Relaxed structures: P63/mcm Y5Ge3(0001) on P-3m1 CaMg2Bi2(0001)

1 cell of Y5Ge3(0001) on 3 of CaMg2Bi2(0001), with [11-20] along [1-100]; the film is strained by −3.2% and −3.2% in the plane and +2.5% along its normal. The learned potential PET-MAD placed the film on the substrate, for up to three pairs of terminations. DFT then relaxed up to 6 Å on each side of the interface, with the rest of the substrate held and the rest of the film rigid, and the same atoms of each slab alone.

The interface (18 Bi, 9 Ca, 12 Ge, 18 Mg and 20 Y atoms), relaxed in r2SCAN+rVV10:
77
Lattice="0 8.1997 0 -7.1012 -4.0998 0 0 0 48" pbc="T T F"
Mg -4.735 -2.73 7.318
Mg -2.368 1.37 7.318
Mg -0.001 5.47 7.318
Bi -7.1 -1.364 7.938
Bi -2.366 -1.364 7.938
Bi -4.733 2.736 7.938
Ca -4.729 0.002 9.906
Ca -7.096 4.101 9.906
Ca -2.362 4.101 9.906
Bi -4.734 -2.733 11.766
Bi -2.367 1.367 11.766
Bi 0 5.466 11.766
Mg -2.367 -1.367 12.759
Mg -4.734 2.733 12.759
Mg 0 2.733 12.759
Mg -4.734 -2.733 14.728
Mg -2.367 1.367 14.728
Mg 0 5.466 14.728
Bi -2.367 -1.367 15.721
Bi -4.734 2.733 15.721
Bi 0 2.733 15.721
Ca -4.734 0 17.569
Ca 0 0 17.569
Ca -2.367 4.1 17.569
Bi -4.734 -2.733 19.417
Bi -2.367 1.367 19.417
Bi 0 5.466 19.417
Mg -2.367 -1.367 20.41
Mg -4.734 2.733 20.41
Mg 0 2.733 20.41
Mg -4.734 -2.733 22.379
Mg -2.367 1.367 22.379
Mg 0 5.466 22.379
Bi -7.1 -1.375 23.383
Bi -4.739 2.734 23.384
Bi -2.361 6.834 23.384
Ca -4.739 -0.003 25.189
Ca -0.004 -0.002 25.239
Ca -2.371 4.099 25.189
Bi -0.006 5.23 27.144
Bi -4.54 5.577 27.143
Bi -2.564 1.472 27.153
Mg -0.001 1.79 28.424
Mg -5.527 3.181 28.411
Mg -1.565 7.288 28.42
Y -4.738 -0.012 29.113
Y -2.369 4.091 29.113
Ge -4.285 2.462 30.824
Ge -0.002 3.263 30.812
Ge -2.839 6.551 30.816
Y -1.744 0.994 31.092
Y -5.384 5.082 31.095
Y -0.004 6.202 31.089
Y -4.753 -0.027 32.452
Y -2.362 4.108 32.452
Ge -2.821 1.615 34.093
Ge -0.009 4.93 34.104
Ge -4.286 5.722 34.102
Y -1.727 -0.998 34.196
Y -0.011 1.973 34.201
Y -5.377 3.091 34.184
Y -4.746 -0.008 35.766
Y -2.377 4.093 35.767
Y -5.394 -3.114 37.407
Y -1.73 0.985 37.406
Ge -4.292 2.463 37.395
Ge -0.012 3.25 37.405
Y -0.014 6.211 37.407
Ge -2.834 6.562 37.403
Y -4.743 -0.001 39.083
Y -2.376 4.091 39.085
Ge -4.399 -2.538 40.421
Ge -2.718 1.559 40.428
Ge -0.009 5.065 40.424
Y -1.906 -1.1 40.62
Y -0.008 2.181 40.61
Y -5.217 3.002 40.615

The strained slab of P63/mcm Y5Ge3(0001) alone (12 Ge and 20 Y atoms), relaxed in r2SCAN+rVV10:
32
Lattice="0 8.1997 0 -7.1012 -4.0998 0 0 0 25.6" pbc="T T F"
Y -4.768 -0.049 7.041
Y -2.361 4.126 7.041
Ge -4.256 2.438 8.488
Ge -0.007 3.3 8.53
Ge -2.877 6.527 8.533
Y -1.753 0.993 8.951
Y -5.389 5.084 8.958
Y -0.013 6.196 8.96
Y -4.737 -0.016 10.337
Y -2.371 4.082 10.338
Ge -2.827 1.614 12.001
Ge -0.012 4.923 11.985
Ge -4.285 5.722 11.986
Y -0.009 1.962 12.113
Y -5.384 3.091 12.122
Y -1.72 7.198 12.113
Y -4.747 -0.012 13.675
Y -2.377 4.089 13.676
Y -1.731 0.981 15.316
Ge -4.293 2.459 15.305
Ge -0.013 3.246 15.315
Y -5.394 5.082 15.317
Y -0.015 6.207 15.317
Ge -2.835 6.558 15.313
Y -4.744 -0.005 16.993
Y -2.376 4.087 16.994
Ge -2.718 1.555 18.338
Ge -0.01 5.061 18.334
Ge -4.399 5.658 18.331
Y -0.009 2.177 18.52
Y -5.217 2.998 18.524
Y -1.907 7.096 18.53

The interface (18 Bi, 9 Ca, 12 Ge, 18 Mg and 20 Y atoms), relaxed in r2SCAN+rVV10:
77
Lattice="0 8.1997 0 -7.1012 -4.0998 0 0 0 48" pbc="T T F"
Mg -4.735 -2.73 6.656
Mg -2.368 1.37 6.656
Mg -0.001 5.47 6.656
Bi -7.1 -1.364 7.276
Bi -2.366 -1.364 7.276
Bi -4.733 2.736 7.276
Ca -4.729 0.002 9.244
Ca -7.096 4.101 9.244
Ca -2.362 4.101 9.244
Bi -4.734 -2.733 11.104
Bi -2.367 1.367 11.104
Bi 0 5.466 11.104
Mg -2.367 -1.367 12.097
Mg -4.734 2.733 12.097
Mg 0 2.733 12.097
Mg -4.734 -2.733 14.066
Mg -2.367 1.367 14.066
Mg 0 5.466 14.066
Bi -2.367 -1.367 15.059
Bi -4.734 2.733 15.059
Bi 0 2.733 15.059
Ca -4.734 0 16.907
Ca 0 0 16.907
Ca -2.367 4.1 16.907
Bi -4.734 -2.733 18.755
Bi -2.367 1.367 18.755
Bi 0 5.466 18.755
Mg -2.367 -1.367 19.748
Mg -4.734 2.733 19.748
Mg 0 2.733 19.748
Mg -4.734 -2.733 21.717
Mg -2.367 1.367 21.717
Mg 0 5.466 21.717
Bi -4.731 2.747 22.72
Bi -0.012 2.726 22.722
Bi -2.354 6.823 22.721
Ca -4.733 0.002 24.46
Ca -0.002 -0.002 24.596
Ca -2.369 4.094 24.597
Bi -4.761 -2.589 26.444
Bi -6.964 1.323 26.464
Bi -2.479 1.261 26.474
Mg -0.264 2.653 27.477
Mg -4.69 3.013 27.494
Mg -2.164 6.62 27.498
Y -4.733 -0.009 28.396
Y -1.742 1.041 29.995
Y -5.34 5.09 30.046
Y -0.036 6.17 30.029
Ge -2.853 -1.57 30.124
Ge -7.042 -0.844 30.11
Ge -4.322 2.422 30.101
Y -2.372 4.095 31.537
Y -4.741 0.016 31.682
Y -1.716 -0.974 33.239
Y -0.006 1.979 33.241
Ge -2.816 1.648 33.272
Y -5.391 3.104 33.252
Ge -0.028 4.941 33.269
Ge -4.278 5.728 33.26
Y -4.743 0.006 34.9
Y -2.374 4.106 34.901
Y -5.399 -3.105 36.468
Y -1.716 0.991 36.466
Y -0.007 6.234 36.474
Ge -2.842 -1.608 36.551
Ge -7.09 -0.834 36.555
Ge -4.296 2.456 36.551
Y -2.376 4.101 38.103
Y -4.739 0.01 38.33
Y -7.027 -2.073 39.648
Y -1.8 -0.935 39.651
Y -5.392 3.026 39.655
Ge -2.777 1.739 39.837
Ge -0.118 4.937 39.812
Ge -4.217 5.641 39.829
Y -2.367 4.115 41.333

The strained slab of P63/mcm Y5Ge3(0001) alone (12 Ge and 20 Y atoms), relaxed in r2SCAN+rVV10:
32
Lattice="0 8.1997 0 -7.1012 -4.0998 0 0 0 25.92" pbc="T T F"
Y -4.76 -0.017 6.497
Ge -2.889 -1.539 7.992
Ge -7 -0.847 8.017
Ge -4.338 2.376 7.959
Y -1.742 1.071 8.212
Y -5.307 5.038 8.231
Y -0.087 6.17 8.235
Y -2.375 4.101 9.57
Y -4.739 0.012 9.752
Ge -2.816 1.653 11.302
Y -0.008 1.987 11.341
Ge -0.033 4.939 11.297
Ge -4.276 5.721 11.294
Y -1.727 -0.978 11.357
Y -5.382 3.105 11.37
Y -4.742 0.005 12.965
Y -2.373 4.105 12.966
Y -5.398 -3.106 14.533
Y -1.716 0.99 14.531
Y -0.007 6.233 14.539
Ge -2.841 -1.609 14.616
Ge -7.089 -0.835 14.62
Ge -4.295 2.455 14.616
Y -2.376 4.099 16.168
Y -4.738 0.009 16.395
Y -7.026 -2.075 17.713
Y -1.8 -0.936 17.716
Y -5.391 3.025 17.72
Ge -2.777 1.738 17.902
Ge -0.117 4.936 17.877
Ge -4.216 5.64 17.894
Y -2.367 4.114 19.398

The interface (18 Bi, 9 Ca, 12 Ge, 18 Mg and 20 Y atoms), relaxed in r2SCAN+rVV10:
77
Lattice="0 8.1997 0 -7.1012 -4.0998 0 0 0 48" pbc="T T F"
Mg -4.735 -2.73 6.569
Mg -2.368 1.37 6.569
Mg -0.001 5.47 6.569
Bi -7.1 -1.364 7.188
Bi -2.366 -1.364 7.188
Bi -4.733 2.736 7.188
Ca -4.729 0.002 9.157
Ca -7.096 4.101 9.157
Ca -2.362 4.101 9.157
Bi -4.734 -2.733 11.017
Bi -2.367 1.367 11.017
Bi 0 5.466 11.017
Mg -2.367 -1.367 12.01
Mg -4.734 2.733 12.01
Mg 0 2.733 12.01
Mg -4.734 -2.733 13.979
Mg -2.367 1.367 13.979
Mg 0 5.466 13.979
Bi -2.367 -1.367 14.972
Bi -4.734 2.733 14.972
Bi 0 2.733 14.972
Ca -4.734 0 16.82
Ca 0 0 16.82
Ca -2.367 4.1 16.82
Bi -4.734 -2.733 18.667
Bi -2.367 1.367 18.667
Bi 0 5.466 18.667
Mg -2.367 -1.367 19.66
Mg -4.734 2.733 19.66
Mg 0 2.733 19.66
Mg -4.734 -2.733 21.63
Mg -2.367 1.367 21.63
Mg 0 5.466 21.63
Bi -7.091 -1.373 22.632
Bi -2.365 -1.358 22.633
Bi -4.741 2.727 22.633
Ca -2.368 4.098 24.429
Ca -4.735 -0.004 24.504
Ca -7.1 4.099 24.504
Bi -2.37 1.476 26.368
Bi -4.64 5.408 26.371
Bi -0.1 5.409 26.368
Mg -2.369 -1.203 27.345
Mg -4.881 2.646 27.345
Mg -6.954 -1.456 27.355
Y -2.368 1.857 29.578
Y -4.314 5.218 29.598
Y -0.431 5.213 29.578
Ge -2.372 -1.002 30.042
Ge -5.058 2.546 30.041
Ge -6.787 -1.554 30.065
Y -4.729 0.009 31.375
Y -0.01 8.181 31.375
Y -4.081 3.107 32.968
Y -0.651 3.102 32.973
Y -2.37 6.071 32.967
Ge -5.199 -2.472 33.08
Ge -2.362 0.824 33.111
Ge -6.635 1.623 33.112
Y -4.727 -0.01 34.711
Y -7.096 4.089 34.71
Y -2.363 2.121 36.255
Y -4.069 5.076 36.255
Y -0.653 5.077 36.252
Ge -6.628 -1.65 36.417
Ge -2.362 -0.836 36.423
Ge -5.197 2.45 36.423
Y -4.726 -0.016 38.054
Y -7.098 4.088 38.053
Y -4.073 3.104 39.522
Y -0.651 3.103 39.516
Y -2.359 6.056 39.525
Ge -5.257 -2.438 39.911
Ge -2.358 0.743 39.897
Ge -6.564 1.658 39.908
Y -4.719 -0.007 41.323
Y -7.098 4.087 41.321

The strained slab of P63/mcm Y5Ge3(0001) alone (12 Ge and 20 Y atoms), relaxed in r2SCAN+rVV10:
32
Lattice="0 8.1997 0 -7.1012 -4.0998 0 0 0 25.6" pbc="T T F"
Y -2.379 1.934 7.058
Y -4.267 5.189 7.07
Y -0.503 5.182 7.058
Ge -6.768 -1.566 7.231
Ge -2.384 -0.962 7.179
Ge -5.099 2.535 7.18
Y -4.737 0.015 8.559
Y -0.022 8.184 8.559
Y -4.101 3.112 10.209
Y -0.655 3.104 10.221
Y -2.384 6.084 10.209
Ge -5.21 -2.466 10.295
Ge -2.374 0.834 10.318
Ge -6.649 1.628 10.318
Y -4.741 -0.002 11.934
Y -0.009 -0.002 11.933
Y -2.377 2.129 13.478
Y -4.083 5.084 13.479
Y -0.667 5.085 13.475
Ge -6.643 -1.642 13.641
Ge -2.377 -0.828 13.646
Ge -5.212 2.458 13.646
Y -4.74 -0.008 15.278
Y -0.012 -0.004 15.277
Y -4.088 3.112 16.745
Y -0.665 3.111 16.74
Y -2.373 6.064 16.748
Ge -5.271 -2.43 17.134
Ge -2.373 0.751 17.121
Ge -6.578 1.666 17.131
Y -4.734 0.001 18.547
Y -0.011 -0.005 18.544
